Relaxed surfaces of Ca3Ga3TaSi2O14 (P321)

Miller indices refer to the conventional cell with roughly a = 8.1 Å, c = 5.0 Å. A slab's termination, or an adsorbate's site, needn't be the most stable one. Unless it was free, the lattice is the bulk crystal's, which may come from another functional.

A (10-10) slab (6 Ca, 6 Ga, 28 O, 4 Si and 2 Ta atoms), relaxed in r2SCAN:
46
Lattice="4.9781 0 0 0 8.1051 0 0 0 29.3888" pbc="T T F"
O 2.11 7.019 7.681
Ca 0.136 6.312 8.403
O 1.858 1.441 8.657
Si 2.47 8.042 8.845
O 4.004 8.037 9.314
O 1.226 4.289 9.518
Ga 2.246 2.765 9.763
O 3.849 5.399 10.225
O 1.587 7.433 10.191
O 3.926 2.624 10.486
Ta 4.977 4.145 11.066
Ga 2.504 6.216 11.189
Ca 4.959 0.608 11.26
O 1.381 2.552 11.548
O 1.261 5.258 12.142
O 3.5 7.184 12.423
O 3.928 4.182 12.743
Ga 2.532 3.019 12.93
O 3.453 1.468 13.432
O 1.176 8.079 13.565
Si 2.771 8.081 13.595
Ca 0.015 5.778 14.094
O 1.526 3.404 14.426
O 3.452 7.456 14.963
Ca 4.963 1.725 15.295
Si 2.207 4.029 15.794
O 3.802 4.027 15.824
O 1.525 5.52 15.957
Ga 2.446 7.072 16.459
O 1.05 0.129 16.646
O 1.478 3.131 16.966
O 3.717 1.206 17.247
O 3.597 6.605 17.841
Ca 0.02 4.661 18.129
Ga 2.474 2.164 18.2
Ta 0.001 0.092 18.323
O 1.052 6.676 18.903
O 1.129 1.346 19.164
O 3.392 3.381 19.198
Ga 2.732 6.817 19.625
O 3.752 0.237 19.871
O 0.975 3.984 20.075
Si 2.508 3.989 20.544
O 3.12 5.494 20.732
Ca 4.842 2.259 20.986
O 2.868 2.967 21.708

A (11-21) slab (12 Ca, 12 Ga, 56 O, 8 Si and 4 Ta atoms), relaxed in r2SCAN with the first 37 atoms held:
92
Lattice="9.5118 0 0 -0.8479 9.474 0 0 0 27.4336" pbc="T T F"
O 0.658 5.676 11.423
O 8.2 7.35 11.539
Si 7.495 1.261 11.661
Ca 8.136 4.491 11.741
Ca 3.748 8.504 11.741
O 2.151 3.232 11.82
O 3.526 6.198 12.154
Ga 4.789 2.583 12.302
Ga 2.145 5 12.302
O 1.157 8.2 12.348
Ca 1.143 1.25 12.591
O 6.586 2.246 12.619
O 8.429 0.432 12.734
O 5.633 7.621 12.84
O 3.984 1.018 12.888
Ga 7.395 8.086 13.039
Ta 5.211 5.698 13.072
O 4.402 3.934 13.479
O 7.089 5.409 13.638
O -0.248 3.196 13.796
O 1.65 5.143 14.084
Si 3.775 0.661 14.482
O 8.464 7.793 14.499
O 3.264 8.525 14.566
O 2.141 0.725 14.682
Si 0.588 4.11 14.804
Ca 7.202 1.878 14.884
Ca 1.229 7.34 14.884
O 4.756 6.081 14.963
O 6.131 9.046 15.297
Ga 7.395 5.432 15.445
Ga 4.751 7.849 15.445
O 4.611 1.575 15.49
Ca 3.748 4.099 15.734
O -0.321 5.095 15.761
O 1.522 3.281 15.877
O 9.086 0.996 15.983
O 2.932 6.899 7.8
O 5.117 8.774 7.914
O 7.669 2.617 8.218
O 3.031 1.595 8.419
Si 7.234 4.117 8.511
O 5.67 4.286 8.464
O 0.14 0.267 8.64
Si 3.956 7.833 8.562
Ca 1.283 5.676 8.717
Ca 5.336 1.281 8.751
O 0.925 3.346 9.027
O 8.177 5.27 8.971
Ga 9.24 1.964 9.107
Ga 1.189 9.395 9.182
Ca 6.995 8.203 9.273
O 3.058 8.872 9.541
O 3.071 4.667 9.702
O 4.934 7.008 9.672
O 0.587 7.653 9.73
Ta 2.604 2.747 9.877
Ga 4.788 5.203 9.857
O 4.517 2.528 10.512
O 1.775 1.1 10.579
O 6.677 0.308 10.667
O 8.498 2.28 10.856
Si 0.325 7.306 11.305
O 5.875 4.94 11.365
O 6.54 3.871 16.027
Ga 1.333 1.483 16.114
Ta 7.834 8.446 16.217
O 7.009 6.756 16.64
O 0.156 8.25 16.857
O 4.279 7.99 17.243
O 2.741 5.668 17.449
O 2.479 1.276 17.515
Si 6.379 3.546 17.631
O 6.748 1.942 17.743
Ca 4.695 0.8 17.82
O 4.746 3.551 17.887
Ga 8.417 1.241 18.049
O 7.247 8.938 18.093
Ca 0.181 4.695 18.235
Si 3.398 7.003 18.191
O 0.13 2.415 18.515
O 7.264 4.496 18.531
Ga 0.483 8.07 18.787
Ga 3.579 4.561 18.88
Ca 6.869 6.69 18.949
O 2.321 7.951 18.878
O -0.445 6.607 19.186
Ta 2.017 1.712 19.289
O 4.408 6.197 19.253
O 2.133 3.721 19.519
O 1.036 0.162 19.742
O 3.72 1.409 19.799

A (02-21) slab (12 Ca, 12 Ga, 56 O, 8 Si and 4 Ta atoms), relaxed in r2SCAN with the first 39 atoms held:
92
Lattice="8.1051 0 0 -4.0526 12.1818 0 0 0 27.8743" pbc="T T F"
O 3.232 7.506 11.596
O 4.053 1.783 11.759
Ga 2.068 6.103 11.942
O 4.053 10.423 12.124
O 3.232 4.7 12.288
O 7.434 0.881 12.352
O 0.227 4.118 12.477
Ca 1.716 2.356 12.937
Si 4.053 11.728 13.045
O 5.544 4.03 13.238
O -1.482 6.834 13.184
O 1.256 9.666 13.247
Ga -1.034 11.204 13.346
Ga -1.034 5.071 13.406
Ta 0 8.137 13.376
Ca 4.673 8.137 13.376
O 1.492 0.062 13.514
O 1.256 6.608 13.505
O -1.482 9.44 13.568
Si 4.053 4.547 13.707
Ca 5.769 1.737 13.815
O 0.227 12.156 14.275
O 3.381 3.212 14.4
O 3.232 11.574 14.464
O 4.053 5.852 14.627
Ga 2.068 10.172 14.81
O 0 2.31 14.993
O -0.671 4.95 15.221
O 3.232 8.769 15.156
O 0.227 8.187 15.345
Ca 1.716 6.424 15.805
Si 0 3.615 15.913
O 5.308 1.553 16.115
O -2.561 8.099 16.106
O -1.482 10.903 16.053
Ca 0.62 0.024 16.244
Ta 4.053 0.024 16.244
Ga 3.018 3.091 16.215
Ga -1.034 9.139 16.274
O 0.727 3.266 8.695
Ga 1.503 1.66 9.324
O 3.149 0.842 9.375
O 3.593 8.944 9.521
O 0.292 0.27 9.599
O 4.026 6.057 9.573
Si 4.11 7.526 10.134
Ca -2.789 10.388 10.162
O 6.639 2.738 10.342
Ta 0.096 3.958 10.376
O 1.405 12.048 10.432
Ga 6.954 0.95 10.514
Ca 4.651 4.057 10.489
O -1.507 5.224 10.52
O 0.925 5.795 10.511
O -2.421 7.998 10.57
Ga -0.929 6.903 10.742
Si 3.951 0.504 10.777
O 1.425 2.619 10.906
Ca 1.998 9.679 10.979
O 0.186 8.211 11.419
O -0.887 11.389 11.477
O 1.494 4.14 16.403
Ca 5.648 5.858 16.415
O 1.256 10.768 16.386
Si 4.025 8.595 16.603
O 2.541 1.398 16.754
O 4.145 4.189 17.176
O -0.86 3.44 17.278
O 3.271 7.308 17.338
O 4.073 9.956 17.443
Ga 6.177 2 17.733
O -0.355 8.633 17.912
O 7.29 0.587 18.003
O 4.366 0.251 18.266
O -1.552 6.086 18.423
Ga 2.805 1.082 18.731
Ca 1.996 10.564 18.726
Ta 4.106 4.108 19.041
Si -0.744 7.429 18.989
O -2.555 12.134 19.112
O 0.754 6.611 19.241
Ga 2.52 7.201 19.198
O 2.812 2.824 19.288
O 5.663 3.104 19.284
Ca -0.227 4.275 19.315
Si -0.013 0.602 19.516
O 3.487 5.676 19.777
O 2.873 8.8 19.815
O 0.118 2.124 19.931
Ca -3.194 9.693 19.858
O -1.56 8.154 20.147
O 3.375 11.553 20.275

A (12-31) slab (15 Ca, 15 Ga, 70 O, 10 Si and 5 Ta atoms), relaxed in r2SCAN with the first 46 atoms held:
115
Lattice="9.5118 0 0 -1.7575 12.7174 0 0 0 27.8306" pbc="T T F"
Ca 1.376 5.577 11.673
O 0.321 9.642 11.661
O 7.862 7.991 11.963
Ga 2.117 9.381 12.042
Ga 7.366 6.209 12.091
O 7.142 0.303 12.193
Si 2.284 2.065 12.154
O 3.917 2.272 12.188
O 3.653 5.265 12.179
O 6.484 3.599 12.259
O 2.423 7.591 12.293
O 7.154 10.949 12.423
O 2.074 0.543 12.748
Ga 4.722 3.866 12.689
Ta 4.301 7.075 12.664
O 4.756 9.002 12.757
O 1.448 3.2 12.905
O -0.658 5.441 12.891
Ca 4.916 0.284 13.022
O 2.504 10.748 13.2
Si 6.318 12.084 13.174
Ca 8.369 2.646 13.297
O 5.986 6.243 13.297
O 8.985 0.462 14.003
Ca -1.229 9.114 14.014
O 5.257 11.529 14.304
Ga 1.269 0.2 14.384
Ga 4.761 9.746 14.432
O 4.536 3.84 14.534
Si -0.322 5.602 14.495
O 1.312 5.809 14.529
O 1.048 8.802 14.52
O 3.879 7.136 14.6
O -0.182 11.128 14.635
O 6.306 1.769 14.764
Ga 2.117 7.403 15.03
Ta 1.696 10.612 15.005
O -0.531 4.08 15.089
O 2.15 12.539 15.098
O 8.355 6.737 15.246
O 6.248 8.979 15.233
Ca 2.31 3.821 15.364
O 1.656 1.568 15.541
Si 5.471 2.904 15.515
Ca 5.763 6.183 15.639
O 3.381 9.78 15.638
O 1.226 5.884 7.614
O 2.885 3.571 8.105
O 2.697 10.26 8.162
Si 2.058 4.845 8.533
Ca -0.695 5.69 8.696
Ca 2.064 8.153 8.694
O 8.174 3.444 8.783
Ca 3.934 1.985 9.358
O 2.955 6.024 9.393
Si 3.076 10.987 9.536
O 0.963 4.346 9.726
O 9.126 0.595 9.799
Ga 0.222 2.477 9.835
O 4.707 11.453 9.761
O 6.217 1.704 9.892
O 5.092 3.995 9.89
O 7.954 9.674 9.898
O 0.175 7.51 10.011
Ga 4.539 5.646 10.126
O 2.073 12.162 10.083
Ga 7.356 0.3 10.241
Ta 6.998 3.454 10.275
O 7.272 5.487 10.406
O 3.082 9.615 10.522
O 1.908 1.871 10.555
Ca -0.4 11.847 10.672
O 5.078 7.224 10.849
Si -0.676 8.666 10.778
Ca 5.832 9.608 10.785
O 8.59 2.855 11.214
O 6.393 4.031 16.323
Ca 5.716 12.603 16.388
O 4.391 2.416 16.638
Ga 8.161 3.715 16.708
Ga 4.067 0.599 16.794
Si 6.506 9.184 16.839
O 1.898 7.12 16.912
O 8.147 9.408 16.907
O 1.241 10.533 16.967
Ga -0.487 10.995 16.962
O 8.533 1.959 17.083
O -1.543 12.409 17.05
Ta 1.098 1.48 17.422
O 1.669 3.369 17.439
Ca -0.382 7.361 17.371
O 5.639 10.345 17.437
O 4.219 5.718 17.499
O 6.339 7.657 17.455
O 3.76 12.529 17.522
O -0.632 5.018 17.846
O 2.596 0.506 17.899
Si 2.868 6.499 18.073
Ca 3.436 10.14 18.147
Ca 4.932 3.536 18.74
Ga 5.279 6.912 18.748
O 3.641 7.76 18.846
O 7.191 3.479 19.021
Ga 0.925 4.117 19.03
Ga 8.103 1.921 19.079
O 2.094 5.535 19.098
Si 5.713 0.134 19.231
O 0.439 2.184 19.245
O 7.375 0.331 19.265
O 8.377 7.057 19.4
O 5 1.54 19.47
Ta 7.932 5.315 19.609
O 5.977 5.66 19.822
O 3.503 11.473 19.846
O -0.176 4.558 20.543
